Relaxed structures from a DFT study of Al(CH3)2Cl2 adsorbed on Al-terminated Al3Ta(110)

They can include metastable forms and reference structures, such as a clean host or a free molecule. Learned potentials proposed many of the starting structures, and made any amorphous part.

A slab (Al67C2Cl2H6Ta18), relaxed in rev-vdW-DF2 with the first 48 atoms held:
95
Lattice="10.8783 0 0 -2.7196 12.8247 0 0 0 27.5" pbc="T T F"
Al 1.36 2.138 6
Al 4.079 2.138 6
Al 6.799 2.138 6
Al 9.518 2.138 6
Al -1.36 6.412 6
Al 1.36 6.412 6
Al 4.079 6.412 6
Al 6.799 6.412 6
Al -1.36 10.687 6
Al 1.36 10.687 6
Al 4.079 10.687 6
Al 6.799 10.687 6
Al 0 0 7.36
Ta 2.72 0 7.36
Al 5.439 0 7.36
Ta 8.159 0 7.36
Ta 0 4.275 7.36
Al 2.72 4.275 7.36
Ta 5.439 4.275 7.36
Al 8.159 4.275 7.36
Al 0 8.55 7.36
Ta 2.72 8.55 7.36
Al 5.439 8.55 7.36
Ta 8.159 8.55 7.36
Al 1.36 2.138 8.72
Al 4.079 2.138 8.72
Al 6.799 2.138 8.72
Al 9.518 2.138 8.72
Al -1.36 6.412 8.72
Al 1.36 6.412 8.72
Al 4.079 6.412 8.72
Al 6.799 6.412 8.72
Al -1.36 10.687 8.72
Al 1.36 10.687 8.72
Al 4.079 10.687 8.72
Al 6.799 10.687 8.72
Ta 0 0 10.079
Al 2.72 0 10.079
Ta 5.439 0 10.079
Al 8.159 0 10.079
Al 0 4.275 10.079
Ta 2.72 4.275 10.079
Al 5.439 4.275 10.079
Ta 8.159 4.275 10.079
Ta 0 8.55 10.079
Al 2.72 8.55 10.079
Ta 5.439 8.55 10.079
Al 8.159 8.55 10.079
Al 1.365 2.139 11.408
Al 4.079 2.138 11.41
Al 6.794 2.136 11.408
Al 9.518 2.138 11.409
Al 1.354 6.412 11.421
Al 4.083 6.412 11.416
Al 6.803 6.412 11.423
Al 9.515 6.414 11.423
Al -1.364 10.687 11.423
Al 1.356 10.688 11.416
Al 4.085 10.688 11.421
Al 6.803 10.685 11.423
Ta 2.726 0 12.768
Ta 8.156 0.009 12.782
Ta 0.003 4.266 12.782
Ta 5.433 4.275 12.768
Ta 2.72 8.55 12.789
Al 0.003 0.01 12.923
Al 8.156 4.265 12.924
Ta 8.159 8.55 12.859
Al 5.44 0.006 13
Al 2.718 4.269 12.999
Al 5.431 8.548 13.025
Al 0.008 8.551 13.022
Al 1.366 2.129 14.049
Al 4.079 2.138 14.043
Al 6.793 2.146 14.049
Al 9.519 2.137 14.055
Al -1.337 6.366 14.112
Al 1.368 6.398 14.064
Al 4.065 6.395 14.055
Al 6.769 6.36 14.113
Al -1.329 10.74 14.113
Al 1.374 10.704 14.056
Al 4.072 10.702 14.064
Al 6.778 10.734 14.113
Al 8.169 8.549 15.788
Cl 8.092 5.739 16.063
Cl 8.221 11.369 16.059
H -0.119 8.888 16.303
H 5.638 8.015 16.382
C -1.018 8.556 16.849
C 6.484 8.541 16.857
H 6.139 9.558 17.104
H -0.801 7.557 17.261
H -1.152 9.24 17.704
H 6.692 8.026 17.811

A slab (Al67C2Cl2H6Ta18), relaxed in rev-vdW-DF2 with the first 48 atoms held:
95
Lattice="10.8783 0 0 -2.7196 12.8247 0 0 0 27.5" pbc="T T F"
Al 1.36 2.138 6
Al 4.079 2.138 6
Al 6.799 2.138 6
Al 9.518 2.138 6
Al -1.36 6.412 6
Al 1.36 6.412 6
Al 4.079 6.412 6
Al 6.799 6.412 6
Al -1.36 10.687 6
Al 1.36 10.687 6
Al 4.079 10.687 6
Al 6.799 10.687 6
Al 0 0 7.36
Ta 2.72 0 7.36
Al 5.439 0 7.36
Ta 8.159 0 7.36
Ta 0 4.275 7.36
Al 2.72 4.275 7.36
Ta 5.439 4.275 7.36
Al 8.159 4.275 7.36
Al 0 8.55 7.36
Ta 2.72 8.55 7.36
Al 5.439 8.55 7.36
Ta 8.159 8.55 7.36
Al 1.36 2.138 8.72
Al 4.079 2.138 8.72
Al 6.799 2.138 8.72
Al 9.518 2.138 8.72
Al -1.36 6.412 8.72
Al 1.36 6.412 8.72
Al 4.079 6.412 8.72
Al 6.799 6.412 8.72
Al -1.36 10.687 8.72
Al 1.36 10.687 8.72
Al 4.079 10.687 8.72
Al 6.799 10.687 8.72
Ta 0 0 10.079
Al 2.72 0 10.079
Ta 5.439 0 10.079
Al 8.159 0 10.079
Al 0 4.275 10.079
Ta 2.72 4.275 10.079
Al 5.439 4.275 10.079
Ta 8.159 4.275 10.079
Ta 0 8.55 10.079
Al 2.72 8.55 10.079
Ta 5.439 8.55 10.079
Al 8.159 8.55 10.079
Al 1.361 2.139 11.415
Al 4.078 2.135 11.414
Al 6.8 2.135 11.413
Al 9.517 2.14 11.416
Al -1.358 6.409 11.433
Al 1.358 6.409 11.434
Al 4.078 6.415 11.391
Al 6.8 6.415 11.393
Al -1.357 10.682 11.412
Al 1.357 10.682 11.412
Al 4.079 10.691 11.415
Al 6.799 10.691 11.413
Ta 8.158 0.003 12.791
Ta 0 4.286 12.773
Ta 5.438 4.277 12.782
Ta 2.723 8.537 12.783
Ta 8.155 8.538 12.783
Ta 0 12.819 12.794
Al -0.001 0.003 13.007
Al 5.439 0 13.003
Al 2.715 4.292 13.002
Al 8.164 4.294 13.001
Al 5.439 8.568 12.981
Al 0 8.492 13.054
Al 4.095 6.429 14.009
Al 6.783 6.429 14.01
Al -1.363 10.675 14.045
Al 1.361 10.675 14.045
Al 4.076 2.14 14.052
Al 6.802 2.143 14.052
Al 1.353 2.152 14.053
Al 9.525 2.155 14.054
Al 4.077 10.678 14.054
Al 6.803 10.678 14.054
Al 1.372 6.379 14.178
Al 9.506 6.38 14.18
H 0.004 9.12 16.21
Cl 1.729 6.103 16.573
Cl 9.15 6.109 16.573
C 0.006 8.983 17.306
Al 0.003 7.075 17.747
H -0.882 9.5 17.705
H 0.899 9.495 17.701
H 0 5.195 19.503
C 0 6.295 19.535
H -0.888 6.61 20.106
H 0.886 6.61 20.109

A slab (Al67C2Cl2H6Ta18), relaxed in rev-vdW-DF2 with the first 48 atoms held:
95
Lattice="10.8783 0 0 -2.7196 12.8247 0 0 0 27.5" pbc="T T F"
Al 1.36 2.138 6
Al 4.079 2.138 6
Al 6.799 2.138 6
Al 9.518 2.138 6
Al -1.36 6.412 6
Al 1.36 6.412 6
Al 4.079 6.412 6
Al 6.799 6.412 6
Al -1.36 10.687 6
Al 1.36 10.687 6
Al 4.079 10.687 6
Al 6.799 10.687 6
Al 0 0 7.36
Ta 2.72 0 7.36
Al 5.439 0 7.36
Ta 8.159 0 7.36
Ta 0 4.275 7.36
Al 2.72 4.275 7.36
Ta 5.439 4.275 7.36
Al 8.159 4.275 7.36
Al 0 8.55 7.36
Ta 2.72 8.55 7.36
Al 5.439 8.55 7.36
Ta 8.159 8.55 7.36
Al 1.36 2.138 8.72
Al 4.079 2.138 8.72
Al 6.799 2.138 8.72
Al 9.518 2.138 8.72
Al -1.36 6.412 8.72
Al 1.36 6.412 8.72
Al 4.079 6.412 8.72
Al 6.799 6.412 8.72
Al -1.36 10.687 8.72
Al 1.36 10.687 8.72
Al 4.079 10.687 8.72
Al 6.799 10.687 8.72
Ta 0 0 10.079
Al 2.72 0 10.079
Ta 5.439 0 10.079
Al 8.159 0 10.079
Al 0 4.275 10.079
Ta 2.72 4.275 10.079
Al 5.439 4.275 10.079
Ta 8.159 4.275 10.079
Ta 0 8.55 10.079
Al 2.72 8.55 10.079
Ta 5.439 8.55 10.079
Al 8.159 8.55 10.079
Al 1.362 2.134 11.431
Al 4.077 2.134 11.433
Al 6.798 2.14 11.391
Al 9.519 2.14 11.392
Al -1.36 6.416 11.412
Al 1.362 6.407 11.416
Al 4.077 6.407 11.415
Al 6.799 6.416 11.413
Al -1.361 10.691 11.414
Al 1.36 10.69 11.412
Al 4.077 10.685 11.415
Al 6.8 10.685 11.413
Ta 2.72 0.015 12.781
Ta 8.158 0.001 12.782
Ta -0.005 4.263 12.779
Ta 5.444 4.262 12.778
Ta 2.72 8.545 12.794
Ta 8.158 8.553 12.79
Al 0.004 0.021 13.008
Al 5.434 0.019 13.009
Al 2.719 4.22 13.042
Al 8.159 4.293 12.981
Al 0 8.549 13.01
Al 5.439 8.547 13.005
Al 6.816 2.153 14.009
Al 9.501 2.153 14.009
Al -1.355 10.701 14.047
Al 1.354 10.699 14.046
Al -1.355 6.402 14.052
Al 1.357 6.396 14.052
Al 4.079 6.396 14.051
Al 6.796 6.403 14.051
Al 4.076 10.69 14.053
Al 6.802 10.692 14.053
Al 1.346 2.118 14.177
Al 4.092 2.118 14.175
H 0.012 11.912 16.548
Cl 0.989 2.182 16.57
Cl 4.444 2.19 16.572
C 0 12.189 17.615
Al 2.718 1.307 17.826
H -0.895 11.731 18.068
H 0.883 11.729 18.089
H 2.709 3.372 19.364
C 2.714 2.282 19.518
H 1.827 2.029 20.121
H 3.601 2.036 20.124

A slab (Al67C2Cl2H6Ta18), relaxed in rev-vdW-DF2 with the first 48 atoms held:
95
Lattice="10.8783 0 0 -2.7196 12.8247 0 0 0 27.5" pbc="T T F"
Al 1.36 2.138 6
Al 4.079 2.138 6
Al 6.799 2.138 6
Al 9.518 2.138 6
Al -1.36 6.412 6
Al 1.36 6.412 6
Al 4.079 6.412 6
Al 6.799 6.412 6
Al -1.36 10.687 6
Al 1.36 10.687 6
Al 4.079 10.687 6
Al 6.799 10.687 6
Al 0 0 7.36
Ta 2.72 0 7.36
Al 5.439 0 7.36
Ta 8.159 0 7.36
Ta 0 4.275 7.36
Al 2.72 4.275 7.36
Ta 5.439 4.275 7.36
Al 8.159 4.275 7.36
Al 0 8.55 7.36
Ta 2.72 8.55 7.36
Al 5.439 8.55 7.36
Ta 8.159 8.55 7.36
Al 1.36 2.138 8.72
Al 4.079 2.138 8.72
Al 6.799 2.138 8.72
Al 9.518 2.138 8.72
Al -1.36 6.412 8.72
Al 1.36 6.412 8.72
Al 4.079 6.412 8.72
Al 6.799 6.412 8.72
Al -1.36 10.687 8.72
Al 1.36 10.687 8.72
Al 4.079 10.687 8.72
Al 6.799 10.687 8.72
Ta 0 0 10.079
Al 2.72 0 10.079
Ta 5.439 0 10.079
Al 8.159 0 10.079
Al 0 4.275 10.079
Ta 2.72 4.275 10.079
Al 5.439 4.275 10.079
Ta 8.159 4.275 10.079
Ta 0 8.55 10.079
Al 2.72 8.55 10.079
Ta 5.439 8.55 10.079
Al 8.159 8.55 10.079
Al 1.359 2.134 11.409
Al 4.08 2.138 11.401
Al 6.799 2.14 11.438
Al 9.516 2.135 11.399
Al 1.359 6.415 11.411
Al 4.08 6.412 11.399
Al 6.799 6.41 11.441
Al 9.516 6.415 11.399
Al -1.358 10.684 11.415
Al 1.363 10.691 11.412
Al 4.081 10.691 11.417
Al 6.799 10.682 11.417
Ta 8.165 0.017 12.795
Ta -0.004 4.274 12.784
Ta 5.424 4.275 12.758
Ta 8.164 8.529 12.794
Ta 2.723 8.554 12.79
Ta 0.002 12.823 12.788
Al 5.449 0.032 13.033
Al 2.71 4.275 12.981
Al 8.142 4.274 13.001
Al 5.449 8.522 13.038
Al 0.007 8.554 12.993
Al -2.714 12.814 12.996
Al 9.532 2.128 14.021
Al 4.069 2.162 14.021
Al -1.347 6.42 14.022
Al 4.071 6.388 14.021
Al 1.364 2.14 14.05
Al 1.365 6.409 14.051
Al -1.365 10.675 14.054
Al 1.364 10.691 14.05
Al 4.089 10.696 14.055
Al 6.798 10.687 14.058
Al 6.785 2.184 14.189
Al 6.785 6.364 14.19
H 3.888 4.273 16.226
Cl 7.027 2.426 16.589
Cl 7.022 6.109 16.594
C 4.139 4.261 17.299
Al 6.067 4.265 17.639
H 3.668 3.366 17.74
H 3.662 5.142 17.761
H 7.995 4.254 19.347
C 6.896 4.26 19.407
H 6.591 3.373 19.985
H 6.601 5.148 19.987
